Relaxed structures from a DFT study of Li on Ta's site in Ta2O5 (C2/c)

They can include metastable forms and reference structures, such as a clean host or a free molecule. Learned potentials proposed many of the starting structures, and made any amorphous part.

A periodic cell (LiO50Ta19, charge -4), relaxed in r2SCAN:
70
Lattice="6.4114 -7.3006 0.0282 -7.7548 -2.4335 5.341 -5.068 -7.3006 -5.3974" pbc="T T T"
Ta -0.626 -13.478 -4.134
O -5.471 -6.959 -4.038
Li -3.687 -6.106 -3.96
Ta -3.638 -11.029 -3.92
O -1.787 -14.958 -3.366
O -1.78 -10.085 -3.408
O -4.305 -9.458 -2.851
O 2.091 -11.85 -2.839
O -7.155 -9.994 -2.58
O -0.736 -12.458 -2.538
O -0.759 -7.585 -2.541
O -3.262 -11.791 -2.058
O 3.142 -9.364 -2
O -3.263 -6.967 -1.884
Ta -1.455 -11.005 -1.477
Ta -7.847 -8.492 -1.469
Ta -1.54 -6.064 -1.513
O -6.09 -12.621 -1.379
O 0.307 -10.217 -1.367
Ta 2.088 -10.96 -1.337
Ta -4.285 -8.47 -1.306
O -6.08 -7.781 -1.341
O 0.313 -5.391 -1.326
Ta -4.392 -13.55 -1.152
Ta 2.073 -6.041 -1.222
O -8.827 -11.854 -0.761
O -2.422 -14.244 -0.683
O -2.461 -9.388 -0.699
O 3.955 -6.945 -0.67
O -2.466 -4.501 -0.688
O -5.011 -14.941 -0.285
O 1.465 -7.6 -0.154
O -4.958 -9.979 -0.15
O -4.967 -5.118 -0.145
O 1.432 -2.712 -0.113
O -7.844 -14.339 0.106
O -1.429 -11.875 0.141
O -7.806 -9.453 0.098
O -1.426 -7.007 0.136
O -1.447 -2.166 0.104
O -10.261 -10.175 0.569
O -3.954 -12.509 0.668
O -3.965 -7.631 0.699
O 2.398 -5.209 0.653
O -3.942 -2.758 0.727
Ta -8.592 -10.941 1.207
Ta -2.106 -8.507 1.192
Ta -8.543 -6.11 1.233
Ta -2.151 -3.647 1.235
O -6.747 -11.655 1.27
O -0.336 -9.236 1.344
O -6.741 -6.783 1.322
O -0.364 -4.356 1.327
Ta -4.999 -10.954 1.408
Ta -4.982 -6.058 1.438
Ta 1.44 -8.503 1.464
O -3.126 -10.056 1.986
O -9.407 -7.587 2.037
O -3.105 -5.214 1.982
O -5.646 -9.464 2.533
O 0.791 -6.999 2.507
O -5.598 -4.599 2.579
O -2.114 -7.571 2.795
O -8.5 -5.084 2.777
O -4.628 -6.967 3.354
O -4.612 -2.083 3.358
Ta -2.791 -10.909 3.913
Ta -2.758 -6.076 3.939
O -1.014 -10.21 4.001
Ta -5.663 -3.596 4.206

A periodic cell (LiO50Ta19, charge -2), relaxed in r2SCAN:
70
Lattice="6.4114 -7.3006 0.0282 -7.7548 -2.4335 5.341 -5.068 -7.3006 -5.3974" pbc="T T T"
Ta -0.644 -13.47 -4.149
Li -3.719 -6.3 -4.096
O -5.48 -6.936 -4.05
Ta -3.618 -10.999 -3.939
O -1.804 -14.963 -3.375
O -1.756 -10.063 -3.385
O 2.835 -11.838 -2.864
O -4.297 -9.468 -2.847
O -7.175 -9.985 -2.568
O -0.795 -7.451 -2.639
O -0.713 -12.483 -2.526
O -3.207 -11.796 -2.056
O 3.133 -9.336 -1.963
O -3.261 -6.991 -1.836
Ta -1.463 -10.993 -1.545
O 0.433 -10.358 -1.502
Ta -7.841 -8.459 -1.486
O -6.114 -12.614 -1.393
Ta -1.543 -6.137 -1.386
O 0.275 -5.367 -1.381
Ta -4.292 -8.492 -1.29
O -6.078 -7.774 -1.346
Ta 2.199 -10.918 -1.169
Ta 2.038 -6.025 -1.219
Ta -4.429 -13.543 -1.136
O -8.839 -11.845 -0.772
O -2.424 -9.399 -0.697
O 3.936 -6.943 -0.671
O -2.459 -14.255 -0.634
O -2.418 -4.531 -0.592
O -5.055 -14.933 -0.285
O 1.435 -7.588 -0.16
O -4.945 -5.178 -0.199
O -4.957 -9.986 -0.139
O 1.438 -2.721 -0.134
O -7.864 -14.322 0.12
O -7.797 -9.445 0.072
O -1.446 -2.181 0.146
O -1.415 -11.821 0.166
O -1.401 -7.036 0.198
O -10.279 -10.174 0.526
O -3.967 -12.475 0.638
O -3.952 -2.795 0.605
O -3.961 -7.661 0.72
O 2.396 -5.206 0.65
Ta -8.593 -10.905 1.146
Ta -2.133 -8.582 1.247
Ta -8.537 -5.944 1.172
O -6.765 -11.665 1.284
O -0.334 -9.258 1.329
O -6.814 -6.793 1.315
Ta -2.088 -3.692 1.288
Ta -5.038 -10.935 1.434
Ta -5.012 -6.099 1.425
O -0.33 -4.39 1.368
Ta 1.408 -8.461 1.48
O -3.133 -10.089 2.009
O -3.133 -5.221 1.98
O -9.92 -7.36 2.185
O -5.662 -9.444 2.53
O 0.763 -6.994 2.504
O -5.616 -4.614 2.525
O -2.123 -7.594 2.812
O -8.523 -5.089 2.796
O -4.651 -6.965 3.339
O -4.619 -2.094 3.313
Ta -2.778 -6.087 3.933
Ta -2.795 -10.905 3.974
O -1.014 -10.221 3.992
Ta -5.66 -3.606 4.149

A periodic cell (LiO50Ta19, charge -2, atomic moments summing to 1.7 μB), relaxed in r2SCAN:
70
Lattice="6.4114 -7.3006 0.0282 -7.7548 -2.4335 5.341 -5.068 -7.3006 -5.3974" pbc="T T T"
Ta -0.646 -13.477 -4.124
Ta -3.626 -10.945 -4.005
O -5.481 -6.949 -4.046
Li -3.702 -6.249 -3.824
O -1.826 -14.945 -3.352
O -1.792 -10.089 -3.403
O 2.09 -11.859 -2.885
O -4.299 -9.463 -2.853
O -7.17 -10.007 -2.583
O -0.759 -12.433 -2.541
O -0.765 -7.597 -2.546
O -3.279 -11.785 -2.057
O 3.151 -9.381 -2.008
O -3.267 -6.979 -1.874
Ta -1.369 -10.937 -1.477
Ta -7.829 -8.521 -1.5
Ta -1.521 -6.096 -1.507
O -6.078 -12.687 -1.359
Ta 2.142 -10.999 -1.36
Ta -4.274 -13.252 -1.338
O 0.36 -10.201 -1.337
Ta -4.286 -8.482 -1.292
O -6.09 -7.782 -1.347
O 0.309 -5.38 -1.313
Ta 2.062 -6.03 -1.208
O -8.844 -11.861 -0.765
O -2.545 -14.285 -0.678
O -2.454 -9.396 -0.704
O 3.938 -6.949 -0.658
O -2.463 -4.51 -0.688
O -4.966 -5.138 -0.178
O 1.394 -2.717 -0.19
O -4.957 -9.997 -0.148
O 1.442 -7.568 -0.116
O -4.798 -14.796 -0.049
O -7.823 -14.353 0.106
O -1.471 -11.916 0.088
O -7.83 -9.444 0.093
O -1.45 -2.177 0.104
O -1.428 -7.014 0.152
O -10.291 -10.185 0.549
O -3.969 -12.524 0.648
O -3.967 -7.648 0.7
O 2.405 -5.184 0.665
O -3.944 -2.771 0.711
Ta -8.6 -10.926 1.182
Ta -2.112 -8.512 1.206
Ta -2.119 -3.679 1.221
O -6.763 -11.655 1.264
O -0.339 -9.252 1.339
O -6.742 -6.787 1.303
Ta -8.532 -6.106 1.265
Ta -5.028 -10.934 1.439
Ta 1.447 -8.569 1.43
Ta -4.98 -6.062 1.409
O -0.34 -4.364 1.359
O -3.139 -10.066 1.99
O -3.099 -5.224 1.972
O -9.407 -7.581 2.059
O -5.598 -4.594 2.543
O -5.67 -9.465 2.551
O 0.732 -7.061 2.596
O -2.109 -7.589 2.816
O -8.482 -5.065 2.781
O -4.626 -6.963 3.356
O -4.627 -2.079 3.35
Ta -2.788 -10.894 3.926
Ta -2.808 -6.105 3.936
O -1.011 -10.173 4.01
Ta -5.661 -3.58 4.148

A periodic cell (LiO50Ta19), relaxed in r2SCAN:
70
Lattice="6.4114 -7.3006 0.0282 -7.7548 -2.4335 5.341 -5.068 -7.3006 -5.3974" pbc="T T T"
O 1.015 -14.179 -4.363
Ta -0.842 -13.338 -4.128
Ta -3.644 -10.865 -4.016
Li -3.464 -6.162 -3.722
O -1.774 -14.901 -3.36
O -1.762 -10.074 -3.393
O 2.099 -11.892 -2.883
O -4.259 -9.398 -2.889
O -0.74 -12.428 -2.541
O -7.16 -9.981 -2.546
O -0.722 -7.57 -2.491
O -3.263 -11.751 -2.09
O 3.142 -9.39 -2.005
O -3.228 -6.952 -1.861
Ta -7.81 -8.489 -1.456
Ta -1.34 -10.854 -1.442
O -6.058 -7.721 -1.434
Ta -1.468 -6.062 -1.442
Ta -4.119 -13.199 -1.317
O -5.986 -12.802 -1.261
Ta 2.146 -11.063 -1.344
O 0.394 -10.188 -1.317
Ta -4.271 -8.426 -1.296
Ta 2.086 -6.048 -1.266
O 0.345 -5.342 -1.288
O -8.803 -11.824 -0.781
O -2.43 -9.37 -0.704
O 3.94 -6.932 -0.688
O -2.446 -4.485 -0.662
O -2.573 -14.298 -0.626
O -6.14 -16.204 -0.286
O -4.95 -9.999 -0.215
O -4.954 -5.158 -0.161
O 1.4 -2.699 -0.227
O 1.463 -7.539 -0.1
O -7.869 -14.29 0.139
O -1.479 -11.904 0.061
O -7.776 -9.41 0.123
O -1.46 -2.14 0.126
O -1.42 -6.997 0.194
O -10.238 -10.161 0.576
O -3.986 -12.56 0.671
O -3.967 -7.653 0.696
O 2.468 -5.184 0.706
O -3.933 -2.752 0.745
Ta -8.565 -10.89 1.246
Ta -2.107 -8.516 1.222
O -6.752 -11.648 1.252
O -6.734 -6.766 1.313
Ta -8.523 -6.084 1.291
Ta -2.134 -3.647 1.26
Ta -5.014 -10.94 1.356
O -0.337 -9.254 1.368
Ta 1.439 -8.548 1.442
Ta -4.965 -6.078 1.436
O -0.327 -4.318 1.377
O -3.146 -10.061 1.972
O -3.08 -5.214 2.007
O -9.399 -7.545 2.094
O -5.665 -9.472 2.513
O -5.587 -4.555 2.54
O 0.788 -7.067 2.663
O -2.101 -7.603 2.841
O -8.387 -4.975 2.792
O -4.609 -6.951 3.365
O -4.592 -2.054 3.365
Ta -2.949 -10.969 3.907
Ta -2.718 -6.109 3.925
O -1.007 -10.063 4.205
Ta -5.459 -3.631 4.165

A periodic cell (LiO50Ta19, charge +2), relaxed in r2SCAN:
70
Lattice="6.4114 -7.3006 0.0282 -7.7548 -2.4335 5.341 -5.068 -7.3006 -5.3974" pbc="T T T"
O 1.178 -13.691 -4.167
Ta -0.954 -13.373 -4.089
Ta -3.579 -10.774 -3.956
Li -3.158 -6.524 -3.722
O -1.757 -10.104 -3.362
O -1.785 -14.932 -3.342
O -4.288 -9.352 -2.895
O -0.774 -12.436 -2.529
O -7.17 -9.999 -2.547
O -0.795 -7.574 -2.54
O -3.268 -11.755 -2.02
O 3.116 -9.483 -2.009
O -3.285 -6.934 -1.839
Ta -1.378 -10.901 -1.372
O 0.43 -10.272 -1.371
Ta -7.843 -8.526 -1.434
O -6.088 -7.754 -1.41
Ta -1.483 -6.093 -1.434
O -6.051 -12.744 -1.274
Ta 2.09 -6.057 -1.263
O 0.332 -5.383 -1.309
Ta -4.182 -13.181 -1.23
Ta -4.307 -8.428 -1.242
Ta 2.196 -10.776 -0.875
O -8.815 -11.853 -0.777
O -2.58 -14.301 -0.655
O -2.439 -9.389 -0.695
O 3.962 -6.956 -0.643
O -2.453 -4.472 -0.625
O -4.946 -10.022 -0.17
O -4.945 -5.169 -0.222
O 1.426 -2.767 -0.235
O -5.142 -15.066 -0.14
O 1.464 -7.521 -0.054
O -7.906 -14.276 0.099
O -1.488 -11.927 0.127
O -7.788 -9.443 0.144
O -1.449 -7.01 0.197
O -1.458 -2.139 0.168
O -10.238 -10.268 0.536
O -6.107 -14.88 0.703
O -4.004 -12.581 0.694
O -3.983 -7.673 0.708
O 2.512 -5.164 0.718
O -3.998 -2.73 0.761
Ta -8.521 -10.957 1.214
Ta -2.156 -8.512 1.246
O -6.732 -11.724 1.288
O -0.364 -9.26 1.331
O -6.771 -6.822 1.298
Ta -8.575 -6.16 1.308
Ta -1.948 -3.667 1.278
Ta -5.012 -10.951 1.417
Ta -5.036 -6.079 1.414
O -0.236 -4.384 1.442
Ta 1.307 -8.418 1.554
O -3.156 -10.094 2.027
O -3.053 -5.208 1.971
O -9.564 -7.579 2.093
O -5.694 -9.504 2.546
O -5.569 -4.59 2.501
O 0.719 -6.992 2.651
O -8.494 -5.103 2.813
O -2.087 -7.62 2.86
O -4.617 -6.97 3.326
O -4.628 -2.054 3.356
Ta -2.774 -6.011 3.795
Ta -2.758 -10.902 3.919
O -1.002 -10.216 4.063
Ta -5.624 -3.599 4.132

A periodic cell (LiO50Ta19, charge +2, atomic moments summing to 1.7 μB), relaxed in r2SCAN:
70
Lattice="6.4114 -7.3006 0.0282 -7.7548 -2.4335 5.341 -5.068 -7.3006 -5.3974" pbc="T T T"
O 1.19 -13.628 -4.134
Ta -0.908 -13.319 -4.136
Ta -3.589 -10.84 -3.954
Li -3.243 -6.484 -3.674
O -1.762 -10.085 -3.383
O -1.775 -14.922 -3.341
O -4.289 -9.383 -2.885
O -0.772 -7.594 -2.551
O -0.805 -12.421 -2.54
O -7.185 -9.993 -2.539
O -3.277 -11.742 -2.008
O 3.127 -9.482 -2.001
O -3.275 -6.955 -1.829
Ta -7.853 -8.482 -1.454
Ta -1.383 -10.919 -1.36
O 0.429 -10.283 -1.382
O -6.089 -7.785 -1.364
Ta -1.481 -6.101 -1.445
O -6.061 -12.733 -1.279
Ta -4.289 -8.464 -1.255
Ta 2.083 -6.051 -1.265
O 0.328 -5.375 -1.31
Ta -4.22 -13.179 -1.223
Ta 2.197 -10.776 -0.883
O -8.837 -11.798 -0.795
O -2.55 -14.273 -0.668
O -2.443 -9.397 -0.687
O 3.953 -6.963 -0.647
O -2.46 -4.487 -0.637
O -4.938 -5.187 -0.258
O -4.959 -10.029 -0.161
O 1.475 -2.645 -0.157
O -5.03 -15.075 -0.137
O 1.449 -7.554 -0.102
O -8.049 -14.255 0.079
O -1.463 -11.918 0.147
O -7.964 -9.455 0.14
O -1.434 -7.018 0.192
O -1.469 -2.162 0.174
O -10.26 -10.213 0.565
O -3.979 -12.572 0.696
O -3.97 -7.692 0.706
O 2.419 -5.21 0.738
O -5.943 -14.828 0.798
O -4.003 -2.738 0.764
Ta -8.428 -11.031 1.242
O -6.681 -11.754 1.31
Ta -2.115 -8.512 1.255
O -6.755 -6.833 1.284
Ta -8.557 -6.167 1.307
Ta -1.989 -3.693 1.308
Ta -4.944 -10.933 1.436
O -0.335 -9.255 1.353
Ta -4.998 -6.125 1.362
O -0.259 -4.386 1.425
Ta 1.34 -8.378 1.534
O -3.136 -10.098 2.027
O -3.104 -5.206 1.96
O -9.538 -7.591 2.094
O -5.629 -4.593 2.426
O -5.688 -9.502 2.538
O 0.723 -6.974 2.641
O -8.489 -5.111 2.817
O -2.116 -7.597 2.85
O -4.66 -6.953 3.307
O -4.644 -2.049 3.353
Ta -2.746 -10.918 3.947
Ta -2.809 -6.045 3.876
Ta -5.613 -3.626 3.992
O -0.992 -10.226 4.052

A periodic cell (LiO50Ta19, charge -1, atomic moments summing to 0.8 μB), relaxed in r2SCAN:
70
Lattice="6.4114 -7.3006 0.0282 -7.7548 -2.4335 5.341 -5.068 -7.3006 -5.3974" pbc="T T T"
O 1.049 -13.906 -4.285
Ta -0.909 -13.317 -4.126
Ta -3.654 -10.858 -4.001
Li -3.354 -6.164 -3.7
O -1.764 -14.918 -3.369
O -1.775 -10.094 -3.382
O 2.144 -11.862 -2.869
O -4.279 -9.396 -2.881
O -7.158 -9.995 -2.556
O -0.777 -12.431 -2.527
O -0.744 -7.606 -2.521
O -3.289 -11.76 -2.074
O 3.159 -9.37 -2.014
O -3.236 -6.967 -1.853
Ta -7.823 -8.519 -1.467
Ta -1.459 -6.092 -1.456
Ta 2.188 -11.009 -1.35
Ta -1.345 -10.857 -1.422
O -6.069 -7.747 -1.416
Ta -4.15 -13.217 -1.323
O -6.006 -12.811 -1.263
O 0.393 -10.203 -1.316
Ta -4.28 -8.439 -1.268
Ta 2.1 -6.067 -1.286
O 0.348 -5.373 -1.304
O -8.806 -11.816 -0.791
O -2.586 -14.322 -0.658
O -2.433 -9.375 -0.706
O 3.949 -6.93 -0.681
O -2.419 -4.491 -0.675
O -4.928 -10.017 -0.182
O -4.928 -5.141 -0.171
O 1.429 -2.734 -0.225
O 1.47 -7.555 -0.112
O -7.981 -14.245 0.147
O -1.49 -11.918 0.072
O -7.789 -9.424 0.121
O -1.429 -2.128 0.133
O -5.914 -15.678 0.156
O -1.414 -7.008 0.186
O -10.257 -10.197 0.555
O -3.998 -12.603 0.654
O -3.958 -7.659 0.696
O 2.418 -5.202 0.718
O -3.923 -2.753 0.738
Ta -8.577 -10.928 1.202
Ta -2.119 -8.506 1.246
Ta -2.123 -3.65 1.238
O -6.749 -11.662 1.251
O -0.337 -9.252 1.328
O -6.728 -6.784 1.285
Ta -8.535 -6.139 1.264
Ta -4.999 -10.986 1.392
Ta 1.43 -8.56 1.431
Ta -4.973 -6.052 1.423
O -0.328 -4.336 1.38
O -3.136 -10.073 1.97
O -3.067 -5.217 1.987
O -9.389 -7.624 2.059
O -5.671 -9.482 2.501
O -5.573 -4.579 2.527
O 0.785 -7.072 2.638
O -2.111 -7.601 2.849
O -8.501 -5.094 2.775
O -4.618 -6.965 3.351
O -4.601 -2.061 3.351
Ta -2.795 -10.91 3.912
Ta -2.765 -6.072 3.939
O -0.996 -10.243 3.968
Ta -5.617 -3.57 4.137

A periodic cell (LiO50Ta19, charge +1, atomic moments summing to 0.9 μB), relaxed in r2SCAN:
70
Lattice="6.4114 -7.3006 0.0282 -7.7548 -2.4335 5.341 -5.068 -7.3006 -5.3974" pbc="T T T"
O 1.195 -13.654 -4.142
Ta -0.905 -13.331 -4.124
Ta -3.572 -10.829 -3.974
Li -3.175 -6.528 -3.729
O -1.777 -14.918 -3.366
O -1.762 -10.104 -3.381
O -4.279 -9.383 -2.888
O -7.17 -9.992 -2.551
O -0.787 -12.431 -2.533
O -0.794 -7.574 -2.548
O -3.273 -11.752 -1.999
O 3.108 -9.488 -2.013
O -3.281 -6.942 -1.845
Ta -1.388 -10.904 -1.382
O 0.425 -10.276 -1.384
Ta -7.839 -8.496 -1.45
O -6.077 -7.754 -1.418
Ta -1.494 -6.097 -1.44
O -6.051 -12.748 -1.269
Ta -4.3 -8.446 -1.26
O 0.323 -5.384 -1.303
Ta -4.207 -13.185 -1.221
Ta 2.078 -6.059 -1.249
Ta 2.188 -10.777 -0.881
O -8.814 -11.806 -0.805
O -2.547 -14.276 -0.663
O -2.435 -9.383 -0.698
O 3.95 -6.965 -0.65
O -2.467 -4.479 -0.637
O -4.945 -10.017 -0.163
O -4.946 -5.165 -0.227
O 1.439 -2.77 -0.228
O -5.011 -15.091 -0.129
O 1.448 -7.566 -0.088
O -8.042 -14.266 0.084
O -1.479 -11.906 0.131
O -7.797 -9.425 0.129
O -1.447 -7.012 0.192
O -1.476 -2.165 0.158
O -10.244 -10.273 0.542
O -3.998 -12.575 0.695
O -3.979 -7.67 0.707
O 2.427 -5.226 0.747
O -5.941 -14.857 0.789
O -4.006 -2.742 0.759
Ta -8.53 -10.95 1.197
O -6.737 -11.712 1.275
Ta -2.154 -8.511 1.256
O -6.759 -6.808 1.298
Ta -8.564 -6.158 1.3
Ta -1.972 -3.699 1.303
Ta -5.016 -10.951 1.422
O -0.356 -9.239 1.352
Ta -5.013 -6.072 1.419
O -0.251 -4.385 1.444
Ta 1.328 -8.4 1.552
O -3.155 -10.093 2.025
O -3.077 -5.211 1.968
O -9.535 -7.586 2.088
O -5.581 -4.583 2.503
O -5.691 -9.504 2.55
O 0.724 -6.983 2.647
O -8.496 -5.1 2.807
O -2.108 -7.605 2.855
O -4.646 -6.968 3.321
O -4.626 -2.043 3.356
Ta -2.76 -10.913 3.929
Ta -2.8 -6.052 3.89
O -1.007 -10.224 4.069
Ta -5.616 -3.589 4.13

A periodic cell (LiO50Ta19), relaxed in r2SCAN:
70
Lattice="6.4114 -7.3006 0.0282 -7.7548 -2.4335 5.341 -5.068 -7.3006 -5.3974" pbc="T T T"
Ta -0.859 -13.299 -4.137
O 1.943 -12.417 -4.13
O 1.16 -13.648 -4.015
Ta -3.611 -10.82 -4.028
Li -3.346 -6.65 -3.709
O -1.744 -14.894 -3.394
O -1.768 -10.058 -3.403
O 1.999 -11.772 -2.863
O -4.267 -9.348 -2.912
O -0.801 -12.369 -2.554
O -7.17 -9.967 -2.598
O -0.763 -7.567 -2.571
O -3.291 -11.71 -2.078
O 3.163 -9.377 -2.006
O -3.249 -6.946 -1.84
Ta -7.823 -8.491 -1.486
Ta -1.463 -6.069 -1.48
Ta -1.362 -10.837 -1.419
O -6.071 -7.731 -1.416
Ta -4.139 -13.173 -1.326
O -5.997 -12.79 -1.281
O 0.388 -10.158 -1.278
Ta -4.289 -8.436 -1.272
Ta 2.105 -6.027 -1.275
O 0.35 -5.353 -1.326
Ta 2.172 -10.897 -1.198
O -8.799 -11.799 -0.817
O -2.589 -14.304 -0.672
O -2.443 -9.355 -0.712
O 3.977 -6.916 -0.663
O -2.425 -4.465 -0.688
O 1.432 -2.716 -0.261
O -4.932 -10.008 -0.189
O -4.933 -5.131 -0.204
O 1.47 -7.518 -0.117
O -7.962 -14.259 0.077
O -1.505 -11.902 0.063
O -7.771 -9.415 0.091
O -1.419 -2.106 0.127
O -1.412 -6.988 0.166
O -10.231 -10.189 0.49
O -3.952 -2.746 0.617
O -4.006 -12.588 0.655
O -3.963 -7.646 0.692
O 2.442 -5.164 0.708
Ta -8.533 -10.923 1.165
Ta -2.115 -8.475 1.225
Ta -2.059 -3.648 1.218
O -6.728 -11.662 1.258
O -0.328 -9.224 1.325
O -6.741 -6.772 1.269
Ta -8.551 -6.128 1.269
Ta -4.983 -10.946 1.401
Ta 1.416 -8.497 1.437
Ta -4.986 -6.053 1.41
O -0.294 -4.324 1.376
O -3.126 -10.057 1.975
O -3.068 -5.19 1.953
O -9.444 -7.586 2.061
O -5.656 -9.467 2.518
O -5.582 -4.557 2.483
O 0.793 -7.033 2.622
O -2.093 -7.58 2.83
O -8.481 -5.06 2.769
O -4.615 -6.938 3.32
O -4.588 -2.05 3.299
Ta -2.752 -10.873 3.906
Ta -2.758 -6.041 3.893
O -0.983 -10.156 4.035
Ta -5.614 -3.557 4.094

A periodic cell (LiO50Ta19, charge -3, atomic moments summing to 0.8 μB), relaxed in r2SCAN:
70
Lattice="6.4114 -7.3006 0.0282 -7.7548 -2.4335 5.341 -5.068 -7.3006 -5.3974" pbc="T T T"
Ta -0.617 -13.447 -4.116
Ta -3.613 -10.946 -3.972
O -5.439 -6.885 -4.048
Li -3.599 -6.109 -3.895
O -1.783 -14.925 -3.358
O -1.779 -10.055 -3.4
O 2.096 -11.808 -2.853
O -4.288 -9.431 -2.842
O -7.156 -9.979 -2.563
O -0.744 -12.409 -2.533
O -0.75 -7.552 -2.541
O -3.263 -11.765 -2.035
O 3.158 -9.329 -1.995
O -3.253 -6.935 -1.877
Ta -1.392 -10.933 -1.459
Ta -7.821 -8.482 -1.484
Ta -1.517 -6.045 -1.503
Ta -4.28 -13.324 -1.306
O -6.063 -12.681 -1.333
Ta 2.129 -10.939 -1.341
O 0.344 -10.166 -1.345
Ta -4.275 -8.435 -1.297
O -6.078 -7.738 -1.349
O 0.321 -5.35 -1.32
Ta 2.076 -6.015 -1.214
O -8.82 -11.819 -0.76
O -2.507 -14.249 -0.683
O -2.45 -9.358 -0.696
O 3.963 -6.907 -0.656
O -2.45 -4.466 -0.681
O -4.793 -14.881 -0.24
O 1.471 -7.566 -0.154
O -4.954 -5.087 -0.153
O -4.96 -9.941 -0.15
O 1.425 -2.678 -0.15
O -7.835 -14.309 0.114
O -1.421 -11.872 0.116
O -7.811 -9.416 0.1
O -1.422 -6.972 0.148
O -1.439 -2.129 0.119
O -10.262 -10.149 0.562
O -3.932 -12.442 0.665
O -3.959 -7.601 0.706
O 2.41 -5.163 0.664
O -3.928 -2.727 0.731
Ta -8.578 -10.905 1.201
Ta -2.104 -8.472 1.208
Ta -2.129 -3.637 1.232
O -6.742 -11.617 1.27
O -0.325 -9.198 1.345
O -6.75 -6.741 1.31
Ta -8.564 -6.068 1.255
Ta -4.991 -10.916 1.41
Ta 1.456 -8.5 1.444
Ta -4.993 -6.026 1.426
O -0.341 -4.318 1.356
O -3.118 -10.018 1.996
O -9.427 -7.554 2.047
O -3.091 -5.185 1.984
O -5.637 -9.423 2.541
O 0.789 -6.942 2.483
O -5.587 -4.564 2.572
O -2.095 -7.548 2.816
O -8.487 -5.049 2.79
O -4.62 -2.037 3.347
O -4.615 -6.93 3.36
Ta -2.788 -10.868 3.93
Ta -2.801 -6.068 3.942
O -1.006 -10.161 4.006
Ta -5.653 -3.536 4.179

A periodic cell (LiO50Ta19, charge -2), relaxed in r2SCAN:
70
Lattice="6.4114 -7.3006 0.0282 -7.7548 -2.4335 5.341 -5.068 -7.3006 -5.3974" pbc="T T T"
O 0.696 -14.668 -4.743
Ta -0.526 -13.356 -4.194
Ta -3.552 -10.858 -4.055
Li -4 -7.249 -3.844
O 1.515 -12.858 -3.682
O -1.762 -14.83 -3.369
O -1.729 -10.037 -3.413
O -4.224 -9.324 -2.922
O 1.887 -11.803 -2.788
O -7.142 -9.924 -2.618
O -0.745 -7.529 -2.584
O -0.751 -12.406 -2.521
O -3.28 -11.687 -2.073
O 3.182 -9.326 -1.97
O -3.266 -6.979 -1.884
Ta -1.29 -10.891 -1.482
Ta -7.793 -8.406 -1.509
Ta -1.541 -6.057 -1.541
O -6.017 -7.731 -1.414
Ta -4.108 -13.144 -1.291
O -5.974 -12.751 -1.261
O 0.395 -10.091 -1.254
O 0.289 -5.317 -1.29
Ta 2.18 -10.867 -1.23
Ta -4.236 -8.502 -1.241
Ta 2.063 -5.929 -1.239
O -8.746 -11.777 -0.81
O -2.411 -9.368 -0.7
O 3.853 -6.833 -0.713
O -2.499 -4.508 -0.675
O -2.548 -14.253 -0.648
O 1.446 -2.664 -0.251
O -4.969 -5.078 -0.172
O -4.907 -10.01 -0.139
O 1.439 -7.46 -0.108
O -7.912 -14.25 0.038
O -1.423 -2.295 0.019
O -1.48 -11.847 0.079
O -7.757 -9.386 0.061
O -1.43 -6.973 0.14
O -10.236 -10.165 0.503
O -3.985 -12.533 0.689
O -3.946 -7.629 0.69
O 2.482 -5.122 0.689
O -3.938 -2.71 0.655
Ta -8.519 -10.862 1.145
Ta -2.044 -8.479 1.207
Ta -2.045 -3.648 1.224
O -6.704 -11.603 1.311
O -0.267 -9.163 1.326
O -6.746 -6.721 1.303
Ta -8.539 -5.982 1.348
Ta 1.504 -8.432 1.438
Ta -4.974 -6.058 1.385
O -0.264 -4.304 1.4
Ta -4.957 -10.885 1.512
O -3.042 -5.199 1.953
O -3.102 -9.989 2.055
O -9.408 -7.469 2.109
O -5.679 -9.389 2.535
O -5.514 -4.547 2.481
O 0.787 -7.013 2.68
O -2.058 -7.55 2.816
O -8.462 -4.916 2.819
O -4.611 -6.891 3.325
O -4.532 -2.017 3.315
O -0.841 -10.092 3.825
Ta -2.719 -6.02 3.857
Ta -2.647 -10.681 4.11
Ta -5.543 -3.529 4.063

A periodic cell (LiO50Ta19, charge -1, atomic moments summing to 0.9 μB), relaxed in r2SCAN:
70
Lattice="6.4114 -7.3006 0.0282 -7.7548 -2.4335 5.341 -5.068 -7.3006 -5.3974" pbc="T T T"
Ta -0.69 -13.436 -4.142
Ta -3.575 -10.872 -4.057
O -5.534 -6.932 -4.073
Li -3.7 -6.766 -3.809
O -1.771 -10.064 -3.423
O -1.837 -14.895 -3.343
O 2.138 -11.679 -2.886
O -4.263 -9.396 -2.89
O -0.717 -12.363 -2.566
O -7.161 -9.948 -2.599
O -0.774 -7.57 -2.571
O -3.274 -11.743 -2.083
O 3.178 -9.348 -1.993
O -3.278 -6.94 -1.897
Ta -1.323 -10.883 -1.479
Ta -7.825 -8.469 -1.495
Ta -1.51 -6.072 -1.526
O -6.076 -7.753 -1.356
Ta -4.152 -13.155 -1.29
O -6.01 -12.748 -1.27
O 0.407 -10.138 -1.298
Ta -4.278 -8.463 -1.291
O 0.319 -5.357 -1.326
Ta 2.078 -5.988 -1.232
Ta 2.19 -10.834 -1.134
O -8.808 -11.824 -0.795
O -2.595 -14.287 -0.654
O -2.437 -9.368 -0.732
O 3.936 -6.925 -0.676
O -2.439 -4.463 -0.676
O 1.407 -2.706 -0.262
O -4.939 -9.996 -0.175
O -4.936 -5.104 -0.212
O 1.442 -7.513 -0.101
O -1.463 -11.885 0.045
O -7.888 -14.328 0.073
O -7.797 -9.414 0.088
O -1.43 -6.988 0.133
O -1.429 -2.144 0.096
O -10.255 -10.19 0.504
O -3.954 -2.721 0.634
O -3.961 -12.518 0.66
O -3.958 -7.628 0.679
O 2.398 -5.148 0.654
O -5.484 -14.601 1.244
Ta -8.545 -10.907 1.154
Ta -2.105 -8.478 1.192
Ta -2.038 -3.655 1.233
O -6.731 -11.64 1.276
O -0.33 -9.215 1.331
O -6.723 -6.746 1.276
Ta -8.522 -6.074 1.265
Ta -4.997 -10.897 1.431
Ta -4.962 -6.043 1.401
O -0.29 -4.33 1.389
Ta 1.412 -8.45 1.476
O -3.128 -10.034 1.984
O -3.064 -5.179 1.958
O -9.384 -7.537 2.073
O -5.666 -9.445 2.539
O -5.57 -4.555 2.484
O 0.725 -7.047 2.681
O -2.098 -7.559 2.797
O -8.457 -5.009 2.765
O -4.618 -6.928 3.318
O -4.594 -2.064 3.32
Ta -2.74 -10.839 3.923
Ta -2.753 -6.07 3.917
O -0.967 -10.127 4.018
Ta -5.617 -3.559 4.095
